Relaxed surfaces of LiCoPO4 (Pnma)

Miller indices refer to the conventional cell with roughly a = 10.2 Å, b = 5.9 Å, c = 4.7 Å. A slab's termination, or an adsorbate's site, needn't be the most stable one. Unless it was free, the lattice is the bulk crystal's, which may come from another functional.

A (010) slab with O2H added as an adsorbate (Co16HLi16O66P16, net moment 1 μB), relaxed in r2SCAN+U with the first 34 atoms held:
115
Lattice="9.4078 0 0 0 10.1782 0 0 0 25.9109" pbc="T T F"
Li 2.243 4.721 5.857
Li 0.085 9.833 5.866
O 5.633 3.199 6.09
O 0.958 3.277 6.097
O 6.129 8.299 6.102
O 1.348 8.37 6.098
O 1.503 0.451 7.089
O 6.28 0.477 7.129
O 0.836 5.542 7.085
O 5.421 5.552 7.113
O 3.455 3.992 7.156
P 0.295 4.081 7.229
P 5.016 4.076 7.155
O 8.281 9.115 7.18
P 2.03 9.162 7.229
P 6.722 9.19 7.179
O 8.195 4.014 7.312
Co 4.782 7.408 7.341
O 3.533 9.07 7.305
Co 2.318 2.277 7.45
Co 6.988 2.32 7.41
Co 0.014 7.368 7.445
O 1.004 3.499 8.523
O 5.643 3.508 8.503
O 1.327 8.586 8.527
O 6.095 8.608 8.52
Li 6.984 5.103 8.637
Li 4.738 10.172 8.642
Li 2.346 5.081 8.759
Li 0.006 10.156 8.77
O 3.396 1.692 9.018
O 8.1 1.692 9.018
O 3.66 6.781 9.018
O 8.364 6.781 9.018
O 1.233 1.018 10.207
P 2.754 0.971 10.247
O 5.938 1.017 10.217
P 7.457 0.975 10.242
Co 4.789 2.893 10.237
O 1.116 6.097 10.209
P 4.301 6.06 10.235
O 5.822 6.093 10.213
P 9.002 6.053 10.245
Co 2.278 7.965 10.241
Co 6.967 7.978 10.235
Co 0.082 2.883 10.257
O 3.701 4.636 10.254
O 8.415 4.632 10.258
O 3.339 9.727 10.26
O 8.052 9.729 10.257
O 3.393 1.712 11.459
O 8.104 1.703 11.463
O 3.66 6.786 11.463
O 8.362 6.794 11.455
Li 4.734 0.05 11.68
Li 2.36 5.108 11.741
Li 7.033 5.128 11.688
Li 9.375 0.025 11.757
O 1.043 3.4 12.013
O 5.744 3.395 11.987
O 1.305 8.486 11.982
O 6.015 8.483 11.978
O 6.062 0.495 13.147
O 1.355 0.481 13.161
Co 2.425 2.234 13.201
Co 7.182 2.26 13.217
P 0.414 4.143 13.237
O 8.297 4.111 13.237
P 5.13 4.161 13.198
O 1.001 5.569 13.196
O 5.709 5.587 13.159
Co 4.601 7.348 13.2
Co 9.324 7.325 13.182
P 1.934 9.237 13.196
O 3.457 9.184 13.231
P 6.639 9.247 13.186
O 8.155 9.178 13.237
O 3.611 4.095 13.259
O 5.814 3.474 14.429
O 1.287 8.534 14.431
O 5.954 8.558 14.418
O 1.044 3.439 14.467
Li 4.656 0.016 14.653
Li 2.42 5.071 14.741
Li 7.168 5.055 14.668
Li 9.388 0.015 14.84
O 8.035 1.536 14.918
O 3.366 1.601 14.886
O 3.749 6.64 14.935
O 8.407 6.748 14.896
Co 4.684 2.818 15.954
Co 2.397 7.881 15.996
Co 7.066 7.939 15.972
O 1.186 1.048 16.124
P 2.695 0.987 16.189
O 5.827 1.094 16.224
Co 0.053 2.792 16.238
P 9.066 6.13 16.195
O 1.185 6.181 16.156
P 7.384 1.03 16.26
O 8.524 4.68 16.274
P 4.352 6.094 16.296
O 5.901 6.191 16.312
O 3.248 9.708 16.281
O 3.911 4.616 16.374
O 7.803 9.733 16.403
O 3.384 1.763 17.317
O 7.939 1.975 17.319
O 8.4 6.91 17.331
O 3.7 6.973 17.349
Li 4.635 0.322 17.541
H 1.85 5.054 17.587
Li 7.161 5.421 17.563
O 1.137 3.363 17.954
O 1.595 4.523 18.386

A (010) slab with O2H added as an adsorbate (Co16HLi16O66P16, net moment 1 μB), relaxed in r2SCAN+U with the first 34 atoms held:
115
Lattice="9.4078 0 0 0 10.1782 0 0 0 25.9109" pbc="T T F"
Li 2.243 4.721 5.857
Li 0.085 9.833 5.866
O 5.633 3.199 6.09
O 0.958 3.277 6.097
O 6.129 8.299 6.102
O 1.348 8.37 6.098
O 1.503 0.451 7.089
O 6.28 0.477 7.129
O 0.836 5.542 7.085
O 5.421 5.552 7.113
O 3.455 3.992 7.156
P 0.295 4.081 7.229
P 5.016 4.076 7.155
O 8.281 9.115 7.18
P 2.03 9.162 7.229
P 6.722 9.19 7.179
O 8.195 4.014 7.312
Co 4.782 7.408 7.341
O 3.533 9.07 7.305
Co 2.318 2.277 7.45
Co 6.988 2.32 7.41
Co 0.014 7.368 7.445
O 1.004 3.499 8.523
O 5.643 3.508 8.503
O 1.327 8.586 8.527
O 6.095 8.608 8.52
Li 6.984 5.103 8.637
Li 4.738 10.172 8.642
Li 2.346 5.081 8.759
Li 0.006 10.156 8.77
O 3.396 1.692 9.018
O 8.1 1.692 9.018
O 3.66 6.781 9.018
O 8.364 6.781 9.018
O 1.233 1.021 10.21
P 2.754 0.971 10.248
O 5.936 1.014 10.215
P 7.456 0.974 10.239
Co 4.789 2.892 10.233
O 1.117 6.101 10.211
P 4.303 6.061 10.234
O 5.823 6.092 10.212
P 9.004 6.054 10.245
Co 2.276 7.965 10.245
Co 6.963 7.977 10.237
Co 0.087 2.883 10.266
O 3.701 4.637 10.253
O 8.423 4.631 10.259
O 3.335 9.725 10.259
O 8.052 9.728 10.256
O 3.398 1.709 11.458
O 8.099 1.705 11.46
O 3.665 6.789 11.463
O 8.36 6.792 11.455
Li 4.72 0.017 11.68
Li 2.367 5.106 11.749
Li 7.047 5.101 11.685
Li 9.373 0.02 11.759
O 1.056 3.389 12.033
O 5.759 3.408 11.967
O 1.301 8.487 11.987
O 5.994 8.484 11.974
O 1.354 0.481 13.171
O 6.027 0.474 13.158
Co 2.436 2.231 13.199
Co 7.153 2.206 13.206
P 0.423 4.144 13.248
O 3.618 4.099 13.241
O 8.312 4.1 13.242
P 5.137 4.15 13.187
O 1.008 5.57 13.192
O 5.728 5.572 13.169
Co 4.614 7.301 13.202
Co 9.326 7.321 13.179
P 1.929 9.234 13.205
O 3.449 9.175 13.245
P 6.627 9.233 13.186
O 8.144 9.177 13.219
O 5.811 3.445 14.41
O 1.269 8.536 14.438
O 5.966 8.533 14.421
O 1.077 3.461 14.492
Li 4.617 0.008 14.639
Li 7.172 5.029 14.641
Li 9.395 0.06 14.824
Li 2.435 5.054 14.779
O 8.025 1.535 14.871
O 3.373 1.625 14.889
O 3.741 6.662 14.925
O 8.416 6.717 14.893
Co 4.71 2.829 15.967
Co 2.391 7.887 16.001
Co 7.102 7.947 15.975
O 1.151 1.182 16.114
P 2.665 1.059 16.196
P 7.44 1.058 16.244
Co 0.118 2.881 16.186
O 8.539 4.611 16.226
O 1.191 6.146 16.157
P 9.072 6.08 16.178
O 5.877 1.133 16.295
P 4.376 6.118 16.278
O 5.925 6.209 16.286
O 3.153 9.759 16.302
O 3.95 4.641 16.353
O 7.844 9.75 16.38
O 3.384 1.815 17.315
O 8.068 1.999 17.267
O 8.397 6.83 17.326
O 3.737 7.017 17.325
Li 4.619 0.364 17.55
Li 7.151 5.368 17.546
H 1.697 5.109 17.563
O 1.104 3.367 17.914
O 1.651 4.503 18.347

A (010) slab with O2H added as an adsorbate (Co16HLi16O66P16, net moment 1 μB), relaxed in r2SCAN+U with the first 34 atoms held:
115
Lattice="9.4078 0 0 0 10.1782 0 0 0 25.9109" pbc="T T F"
Li 2.243 4.721 5.857
Li 0.085 9.833 5.866
O 5.633 3.199 6.09
O 0.958 3.277 6.097
O 6.129 8.299 6.102
O 1.348 8.37 6.098
O 1.503 0.451 7.089
O 6.28 0.477 7.129
O 0.836 5.542 7.085
O 5.421 5.552 7.113
O 3.455 3.992 7.156
P 0.295 4.081 7.229
P 5.016 4.076 7.155
O 8.281 9.115 7.18
P 2.03 9.162 7.229
P 6.722 9.19 7.179
O 8.195 4.014 7.312
Co 4.782 7.408 7.341
O 3.533 9.07 7.305
Co 2.318 2.277 7.45
Co 6.988 2.32 7.41
Co 0.014 7.368 7.445
O 1.004 3.499 8.523
O 5.643 3.508 8.503
O 1.327 8.586 8.527
O 6.095 8.608 8.52
Li 6.984 5.103 8.637
Li 4.738 10.172 8.642
Li 2.346 5.081 8.759
Li 0.006 10.156 8.77
O 3.396 1.692 9.018
O 8.1 1.692 9.018
O 3.66 6.781 9.018
O 8.364 6.781 9.018
O 1.233 1.018 10.207
P 2.754 0.971 10.247
O 5.938 1.016 10.216
P 7.457 0.975 10.242
Co 4.789 2.893 10.237
O 1.116 6.096 10.21
P 4.302 6.06 10.235
O 5.822 6.094 10.213
P 9.002 6.052 10.245
Co 2.278 7.965 10.241
Co 6.967 7.978 10.235
Co 0.083 2.883 10.259
O 3.701 4.636 10.254
O 8.415 4.632 10.258
O 3.339 9.726 10.259
O 8.053 9.729 10.257
O 3.393 1.711 11.458
O 8.104 1.703 11.463
O 3.66 6.785 11.463
O 8.361 6.794 11.455
Li 4.734 0.05 11.679
Li 2.363 5.108 11.744
Li 7.031 5.128 11.687
Li 9.375 0.024 11.757
O 1.045 3.399 12.017
O 5.743 3.395 11.985
O 1.305 8.485 11.984
O 6.015 8.484 11.976
O 6.063 0.496 13.146
O 1.355 0.48 13.162
Co 2.426 2.232 13.2
Co 7.185 2.262 13.221
P 0.416 4.144 13.24
O 8.3 4.112 13.238
P 5.129 4.159 13.196
O 1.003 5.569 13.199
O 5.706 5.585 13.157
Co 4.601 7.349 13.198
Co 9.325 7.324 13.182
P 1.934 9.236 13.197
O 3.457 9.184 13.232
P 6.639 9.248 13.184
O 8.155 9.178 13.235
O 3.61 4.092 13.258
O 5.815 3.472 14.426
O 1.287 8.532 14.433
O 5.953 8.559 14.415
O 1.045 3.441 14.476
Li 4.657 0.016 14.654
Li 7.158 5.057 14.664
Li 9.381 0.019 14.837
Li 2.423 5.063 14.755
O 8.037 1.549 14.929
O 3.368 1.599 14.882
O 3.749 6.642 14.93
O 8.406 6.752 14.895
Co 4.69 2.815 15.954
Co 2.395 7.875 15.998
Co 7.066 7.945 15.971
O 1.18 1.056 16.111
P 2.69 0.992 16.185
O 5.827 1.092 16.23
P 9.052 6.123 16.194
O 1.174 6.167 16.167
P 7.385 1.032 16.265
Co 0.067 2.797 16.258
O 8.502 4.675 16.258
P 4.361 6.096 16.288
O 5.909 6.199 16.3
O 3.236 9.711 16.284
O 3.932 4.617 16.36
O 7.808 9.735 16.399
O 3.373 1.771 17.312
O 7.936 1.968 17.331
O 8.388 6.901 17.332
O 3.71 6.975 17.342
Li 4.626 0.327 17.544
H 1.742 5.064 17.535
Li 7.152 5.415 17.56
O 1.034 3.385 17.977
O 1.69 4.477 18.336

A (010) slab with O2H added as an adsorbate (Co16HLi16O66P16, net moment 1 μB), relaxed in r2SCAN+U with the first 34 atoms held:
115
Lattice="9.4078 0 0 0 10.1782 0 0 0 25.9109" pbc="T T F"
Li 2.243 4.721 5.857
Li 0.085 9.833 5.866
O 5.633 3.199 6.09
O 0.958 3.277 6.097
O 6.129 8.299 6.102
O 1.348 8.37 6.098
O 1.503 0.451 7.089
O 6.28 0.477 7.129
O 0.836 5.542 7.085
O 5.421 5.552 7.113
O 3.455 3.992 7.156
P 0.295 4.081 7.229
P 5.016 4.076 7.155
O 8.281 9.115 7.18
P 2.03 9.162 7.229
P 6.722 9.19 7.179
O 8.195 4.014 7.312
Co 4.782 7.408 7.341
O 3.533 9.07 7.305
Co 2.318 2.277 7.45
Co 6.988 2.32 7.41
Co 0.014 7.368 7.445
O 1.004 3.499 8.523
O 5.643 3.508 8.503
O 1.327 8.586 8.527
O 6.095 8.608 8.52
Li 6.984 5.103 8.637
Li 4.738 10.172 8.642
Li 2.346 5.081 8.759
Li 0.006 10.156 8.77
O 3.396 1.692 9.018
O 8.1 1.692 9.018
O 3.66 6.781 9.018
O 8.364 6.781 9.018
O 1.233 1.019 10.208
P 2.754 0.971 10.247
O 5.938 1.016 10.216
P 7.458 0.975 10.242
Co 4.789 2.893 10.236
O 1.116 6.097 10.21
P 4.301 6.06 10.235
O 5.822 6.093 10.213
P 9.003 6.052 10.245
Co 2.278 7.965 10.242
Co 6.967 7.978 10.235
Co 0.084 2.884 10.26
O 3.7 4.636 10.253
O 8.416 4.632 10.258
O 3.338 9.726 10.259
O 8.053 9.729 10.258
O 3.393 1.711 11.459
O 8.105 1.703 11.462
O 3.659 6.785 11.463
O 8.361 6.793 11.455
Li 4.735 0.052 11.679
Li 2.362 5.108 11.746
Li 7.032 5.129 11.687
Li 9.374 0.023 11.758
O 1.045 3.399 12.021
O 5.745 3.398 11.981
O 1.305 8.486 11.983
O 6.014 8.485 11.975
O 6.064 0.498 13.146
O 1.353 0.479 13.164
Co 2.425 2.231 13.2
Co 7.186 2.262 13.219
P 0.416 4.146 13.243
O 8.299 4.114 13.239
P 5.131 4.158 13.194
O 1.003 5.571 13.202
O 5.706 5.585 13.159
Co 4.6 7.348 13.198
Co 9.325 7.325 13.18
P 1.934 9.236 13.198
O 3.456 9.184 13.232
P 6.639 9.249 13.184
O 8.155 9.179 13.234
O 3.611 4.09 13.256
O 5.817 3.468 14.422
O 1.287 8.53 14.432
O 5.952 8.56 14.414
O 1.044 3.445 14.48
Li 4.656 0.017 14.652
Li 7.155 5.055 14.667
Li 9.382 0.021 14.84
Li 2.433 5.048 14.753
O 3.368 1.597 14.881
O 8.039 1.552 14.928
O 3.74 6.644 14.928
O 8.409 6.758 14.897
Co 4.694 2.812 15.953
Co 2.393 7.877 15.997
Co 7.06 7.949 15.973
O 1.182 1.06 16.116
P 2.691 0.994 16.186
O 5.828 1.089 16.229
P 9.042 6.126 16.197
O 1.166 6.164 16.185
P 7.387 1.033 16.263
Co 0.069 2.8 16.268
O 3.939 4.615 16.349
O 8.492 4.678 16.258
P 4.358 6.095 16.284
O 5.906 6.205 16.294
O 3.235 9.711 16.288
O 7.811 9.735 16.395
O 3.38 1.773 17.311
O 7.936 1.967 17.331
O 8.378 6.904 17.335
O 3.707 6.972 17.34
Li 4.627 0.327 17.545
H 1.659 5.115 17.508
Li 7.137 5.42 17.562
O 1.054 3.392 17.955
O 1.656 4.517 18.309

A (010) slab with O2H added as an adsorbate (Co16HLi16O66P16, net moment 1 μB), relaxed in r2SCAN+U with the first 34 atoms held:
115
Lattice="9.4078 0 0 0 10.1782 0 0 0 25.9109" pbc="T T F"
Li 2.243 4.721 5.857
Li 0.085 9.833 5.866
O 5.633 3.199 6.09
O 0.958 3.277 6.097
O 6.129 8.299 6.102
O 1.348 8.37 6.098
O 1.503 0.451 7.089
O 6.28 0.477 7.129
O 0.836 5.542 7.085
O 5.421 5.552 7.113
O 3.455 3.992 7.156
P 0.295 4.081 7.229
P 5.016 4.076 7.155
O 8.281 9.115 7.18
P 2.03 9.162 7.229
P 6.722 9.19 7.179
O 8.195 4.014 7.312
Co 4.782 7.408 7.341
O 3.533 9.07 7.305
Co 2.318 2.277 7.45
Co 6.988 2.32 7.41
Co 0.014 7.368 7.445
O 1.004 3.499 8.523
O 5.643 3.508 8.503
O 1.327 8.586 8.527
O 6.095 8.608 8.52
Li 6.984 5.103 8.637
Li 4.738 10.172 8.642
Li 2.346 5.081 8.759
Li 0.006 10.156 8.77
O 3.396 1.692 9.018
O 8.1 1.692 9.018
O 3.66 6.781 9.018
O 8.364 6.781 9.018
O 1.233 1.019 10.207
P 2.753 0.971 10.247
O 5.938 1.016 10.217
P 7.458 0.975 10.242
Co 4.789 2.893 10.236
O 1.116 6.097 10.21
P 4.301 6.06 10.235
O 5.822 6.093 10.213
P 9.003 6.052 10.245
Co 2.278 7.965 10.241
Co 6.967 7.978 10.234
Co 0.083 2.884 10.259
O 3.701 4.636 10.254
O 8.415 4.632 10.257
O 3.339 9.727 10.26
O 8.053 9.729 10.258
O 3.392 1.712 11.459
O 8.105 1.703 11.462
O 3.66 6.785 11.463
O 8.362 6.793 11.455
Li 4.734 0.049 11.679
Li 2.365 5.108 11.749
Li 7.032 5.129 11.688
Li 9.374 0.022 11.758
O 1.044 3.403 12.015
O 5.743 3.395 11.984
O 1.306 8.486 11.983
O 6.015 8.482 11.976
O 6.065 0.495 13.144
O 1.356 0.479 13.164
Co 2.424 2.233 13.201
Co 7.185 2.261 13.217
P 0.414 4.146 13.239
O 8.297 4.114 13.237
P 5.131 4.157 13.197
O 1.001 5.572 13.202
O 5.707 5.584 13.159
Co 4.601 7.346 13.2
Co 9.327 7.326 13.179
P 1.936 9.236 13.197
O 3.459 9.184 13.23
P 6.64 9.246 13.183
O 8.157 9.176 13.234
O 3.611 4.09 13.26
O 5.818 3.469 14.426
O 1.291 8.532 14.433
O 5.954 8.559 14.415
O 1.039 3.439 14.472
Li 4.662 0.022 14.651
Li 7.16 5.053 14.671
Li 9.396 0.02 14.844
Li 2.428 5.044 14.77
O 8.043 1.537 14.921
O 3.368 1.604 14.886
O 3.747 6.636 14.932
O 8.413 6.759 14.899
Co 4.694 2.814 15.958
Co 2.406 7.882 15.993
Co 7.062 7.948 15.973
O 1.19 1.047 16.128
P 2.698 0.99 16.191
O 5.829 1.087 16.219
Co 0.054 2.793 16.245
P 9.049 6.135 16.2
O 1.174 6.177 16.187
P 7.386 1.029 16.258
O 8.509 4.685 16.272
P 4.364 6.095 16.291
O 5.913 6.2 16.298
O 3.253 9.709 16.28
O 3.94 4.616 16.369
O 7.808 9.734 16.406
O 3.392 1.762 17.318
O 7.93 1.976 17.32
O 8.385 6.914 17.337
O 3.719 6.983 17.341
Li 4.636 0.308 17.536
H 1.615 5.173 17.546
Li 7.151 5.421 17.566
O 1.193 3.38 17.895
O 1.53 4.575 18.345

A (010) slab with OH added as an adsorbate (Co16HLi16O65P16, net moment 3 μB), relaxed in r2SCAN+U with the first 34 atoms held:
114
Lattice="9.4078 0 0 0 10.1782 0 0 0 25.9109" pbc="T T F"
Li 2.243 4.721 5.857
Li 0.085 9.833 5.866
O 5.633 3.199 6.09
O 0.958 3.277 6.097
O 6.129 8.299 6.102
O 1.348 8.37 6.098
O 1.503 0.451 7.089
O 6.28 0.477 7.129
O 0.836 5.542 7.085
O 5.421 5.552 7.113
O 3.455 3.992 7.156
P 0.295 4.081 7.229
P 5.016 4.076 7.155
O 8.281 9.115 7.18
P 2.03 9.162 7.229
P 6.722 9.19 7.179
O 8.195 4.014 7.312
Co 4.782 7.408 7.341
O 3.533 9.07 7.305
Co 2.318 2.277 7.45
Co 6.988 2.32 7.41
Co 0.014 7.368 7.445
O 1.004 3.499 8.523
O 5.643 3.508 8.503
O 1.327 8.586 8.527
O 6.095 8.608 8.52
Li 6.984 5.103 8.637
Li 4.738 10.172 8.642
Li 2.346 5.081 8.759
Li 0.006 10.156 8.77
O 3.396 1.692 9.018
O 8.1 1.692 9.018
O 3.66 6.781 9.018
O 8.364 6.781 9.018
O 1.239 1.009 10.217
P 2.761 0.966 10.249
O 5.942 1.013 10.222
P 7.461 0.967 10.24
Co 0.079 2.881 10.244
Co 4.798 2.887 10.242
O 3.711 4.632 10.247
O 1.115 6.106 10.211
P 4.303 6.059 10.232
O 5.824 6.093 10.219
P 9.001 6.058 10.249
Co 6.966 7.976 10.234
O 8.057 9.723 10.249
O 8.416 4.636 10.261
Co 2.271 7.971 10.254
O 3.344 9.722 10.256
O 3.407 1.701 11.461
O 8.112 1.691 11.46
O 3.656 6.785 11.458
O 8.36 6.799 11.458
Li 4.709 0.009 11.709
Li 9.404 0.02 11.745
Li 2.374 5.11 11.738
Li 7.037 5.105 11.693
O 1.055 3.402 11.968
O 5.776 3.373 12.008
O 1.3 8.523 12.005
O 5.993 8.492 11.964
O 1.377 0.508 13.23
O 6.063 0.472 13.179
Co 2.482 2.25 13.217
Co 7.168 2.202 13.196
P 0.417 4.141 13.181
O 3.603 4.076 13.19
P 5.116 4.123 13.204
O 8.305 4.07 13.227
O 5.706 5.543 13.183
O 0.982 5.572 13.159
Co 4.593 7.295 13.196
Co 9.314 7.316 13.211
P 6.626 9.218 13.187
O 8.145 9.156 13.234
P 1.938 9.251 13.231
O 3.456 9.19 13.251
O 1.094 3.449 14.407
O 5.939 8.507 14.4
O 5.774 3.416 14.453
O 1.265 8.546 14.454
Li 7.101 5.069 14.668
Li 2.307 5.068 14.818
Li 4.68 10.142 14.771
Li 9.365 10.101 14.792
O 8.124 1.567 14.892
O 3.644 6.655 14.864
O 8.361 6.668 14.893
O 3.482 1.773 14.968
Co 0.028 2.803 16.002
Co 4.796 2.839 16.036
Co 7.002 7.849 15.972
Co 2.376 7.878 16.04
O 5.868 1.129 16.105
O 3.833 4.525 16.105
O 5.841 6.104 16.113
P 7.417 0.977 16.18
P 4.3 6.011 16.164
P 9.016 6.079 16.219
O 1.118 6.219 16.182
O 7.81 9.68 16.236
O 3.212 9.786 16.228
P 2.818 1.086 16.26
O 1.319 1.279 16.309
O 8.543 4.593 16.28
O 7.988 1.825 17.313
O 3.609 1.894 17.333
H 6.774 3.008 17.35
O 3.7 6.839 17.281
O 8.246 6.808 17.325
O 5.906 3.468 17.438
Li 6.882 5.185 17.446
Li 5.238 1.797 18.196

A (010) slab with OH added as an adsorbate (Co16HLi16O65P16, net moment 1 μB), relaxed in r2SCAN+U with the first 34 atoms held:
114
Lattice="9.4078 0 0 0 10.1782 0 0 0 25.9109" pbc="T T F"
Li 2.243 4.721 5.857
Li 0.085 9.833 5.866
O 5.633 3.199 6.09
O 0.958 3.277 6.097
O 6.129 8.299 6.102
O 1.348 8.37 6.098
O 1.503 0.451 7.089
O 6.28 0.477 7.129
O 0.836 5.542 7.085
O 5.421 5.552 7.113
O 3.455 3.992 7.156
P 0.295 4.081 7.229
P 5.016 4.076 7.155
O 8.281 9.115 7.18
P 2.03 9.162 7.229
P 6.722 9.19 7.179
O 8.195 4.014 7.312
Co 4.782 7.408 7.341
O 3.533 9.07 7.305
Co 2.318 2.277 7.45
Co 6.988 2.32 7.41
Co 0.014 7.368 7.445
O 1.004 3.499 8.523
O 5.643 3.508 8.503
O 1.327 8.586 8.527
O 6.095 8.608 8.52
Li 6.984 5.103 8.637
Li 4.738 10.172 8.642
Li 2.346 5.081 8.759
Li 0.006 10.156 8.77
O 3.396 1.692 9.018
O 8.1 1.692 9.018
O 3.66 6.781 9.018
O 8.364 6.781 9.018
O 1.236 1.013 10.212
P 2.757 0.968 10.249
O 5.938 1.013 10.217
P 7.457 0.969 10.239
Co 0.077 2.879 10.246
Co 4.793 2.886 10.232
O 3.705 4.631 10.245
O 1.114 6.107 10.212
P 4.3 6.058 10.232
O 5.821 6.092 10.22
P 9.001 6.058 10.249
Co 6.963 7.977 10.237
O 8.054 9.724 10.249
O 8.417 4.635 10.261
Co 2.272 7.971 10.252
O 3.343 9.725 10.256
O 3.398 1.706 11.464
O 8.105 1.695 11.461
O 3.652 6.781 11.458
O 8.356 6.798 11.458
Li 4.694 -0.001 11.719
Li 9.395 0.024 11.748
Li 2.372 5.107 11.74
Li 7.03 5.099 11.684
O 1.054 3.39 11.975
O 5.771 3.382 11.975
O 1.292 8.538 11.985
O 5.987 8.491 11.965
O 1.388 0.52 13.221
O 6.053 0.471 13.179
Co 2.489 2.25 13.229
Co 7.159 2.191 13.205
P 0.415 4.135 13.185
O 3.598 4.06 13.185
P 5.114 4.112 13.186
O 8.303 4.06 13.229
O 5.695 5.537 13.182
O 0.975 5.567 13.158
Co 4.587 7.301 13.195
Co 9.31 7.321 13.208
O 3.453 9.192 13.232
P 6.624 9.22 13.186
O 8.143 9.162 13.22
P 1.937 9.255 13.213
O 1.091 3.444 14.413
O 5.761 3.381 14.415
O 1.251 8.547 14.426
O 5.95 8.508 14.405
Li 7.096 5.079 14.639
Li 2.293 5.095 14.849
Li 4.698 10.112 14.834
Li 9.383 10.096 14.816
O 8.096 1.549 14.906
O 3.632 6.711 14.859
O 8.348 6.665 14.891
O 3.44 1.78 15.001
Co 9.406 2.789 15.993
Co 2.324 7.887 16.043
Co 7.009 7.855 15.987
Co 4.741 2.89 16.073
O 5.823 6.139 16.132
P 7.44 0.917 16.205
O 5.895 0.996 16.186
O 3.779 4.638 16.169
P 4.276 6.098 16.178
P 8.997 6.066 16.215
O 1.1 6.205 16.173
O 7.909 9.638 16.241
O 3.171 9.764 16.181
P 2.756 1.052 16.267
O 1.252 1.226 16.262
O 8.517 4.579 16.264
O 7.996 1.795 17.327
O 8.241 6.789 17.331
O 3.708 6.979 17.274
O 3.507 1.806 17.385
H 6.742 2.926 17.385
Li 6.861 5.155 17.438
O 5.875 3.394 17.491
Li 5.234 1.541 18.057

A (010) slab with OH added as an adsorbate (Co16HLi16O65P16, net moment 1 μB), relaxed in r2SCAN+U with the first 34 atoms held:
114
Lattice="9.4078 0 0 0 10.1782 0 0 0 25.9109" pbc="T T F"
Li 2.243 4.721 5.857
Li 0.085 9.833 5.866
O 5.633 3.199 6.09
O 0.958 3.277 6.097
O 6.129 8.299 6.102
O 1.348 8.37 6.098
O 1.503 0.451 7.089
O 6.28 0.477 7.129
O 0.836 5.542 7.085
O 5.421 5.552 7.113
O 3.455 3.992 7.156
P 0.295 4.081 7.229
P 5.016 4.076 7.155
O 8.281 9.115 7.18
P 2.03 9.162 7.229
P 6.722 9.19 7.179
O 8.195 4.014 7.312
Co 4.782 7.408 7.341
O 3.533 9.07 7.305
Co 2.318 2.277 7.45
Co 6.988 2.32 7.41
Co 0.014 7.368 7.445
O 1.004 3.499 8.523
O 5.643 3.508 8.503
O 1.327 8.586 8.527
O 6.095 8.608 8.52
Li 6.984 5.103 8.637
Li 4.738 10.172 8.642
Li 2.346 5.081 8.759
Li 0.006 10.156 8.77
O 3.396 1.692 9.018
O 8.1 1.692 9.018
O 3.66 6.781 9.018
O 8.364 6.781 9.018
O 1.237 1.014 10.213
P 2.757 0.968 10.249
O 5.938 1.015 10.219
P 7.457 0.97 10.24
Co 0.079 2.88 10.246
Co 4.791 2.884 10.231
O 3.706 4.632 10.244
O 1.114 6.106 10.213
P 4.3 6.058 10.232
O 5.822 6.093 10.221
P 9 6.058 10.249
Co 6.961 7.979 10.238
O 8.416 4.636 10.262
Co 2.272 7.971 10.252
O 3.342 9.724 10.256
O 8.053 9.725 10.251
O 3.402 1.705 11.462
O 8.104 1.696 11.462
O 3.656 6.781 11.46
O 8.354 6.797 11.459
Li 4.696 0.008 11.723
Li 2.368 5.109 11.737
Li 7.034 5.098 11.681
Li 9.388 0.018 11.756
O 1.048 3.395 11.978
O 5.768 3.391 11.98
O 1.294 8.524 11.989
O 5.987 8.496 11.971
O 1.384 0.508 13.216
O 6.057 0.474 13.189
Co 2.478 2.241 13.225
Co 7.161 2.195 13.205
P 0.416 4.14 13.19
O 3.589 4.09 13.179
P 5.103 4.129 13.176
O 8.302 4.066 13.238
O 5.705 5.544 13.191
O 0.975 5.573 13.16
Co 4.596 7.31 13.192
Co 9.31 7.326 13.207
P 1.938 9.248 13.213
O 3.456 9.184 13.232
P 6.631 9.223 13.192
O 8.148 9.164 13.217
O 5.724 3.386 14.42
O 1.095 3.456 14.42
O 1.259 8.543 14.434
O 5.962 8.509 14.412
Li 7.123 5.104 14.627
Li 2.289 5.115 14.836
Li 4.709 10.141 14.823
O 8.091 1.569 14.915
O 3.655 6.704 14.872
O 8.363 6.667 14.899
Li 0.037 10.145 14.859
O 3.482 1.748 14.976
Co 0.017 2.792 16.003
Co 2.339 7.902 16.047
Co 7.037 7.87 15.991
Co 4.782 2.962 16.091
P 7.444 0.94 16.219
O 5.9 1.031 16.215
P 2.783 1.053 16.24
O 1.271 1.214 16.207
O 3.818 4.64 16.195
P 4.305 6.119 16.192
O 5.849 6.144 16.154
P 9.018 6.072 16.223
O 1.122 6.211 16.175
O 3.195 9.758 16.204
O 8.539 4.586 16.281
O 7.91 9.659 16.253
O 8.021 1.811 17.337
O 8.269 6.803 17.338
O 3.723 6.978 17.291
O 3.494 1.833 17.365
H 6.758 2.905 17.503
Li 6.897 5.151 17.472
O 5.891 3.385 17.577
Li 5.184 1.516 18.083
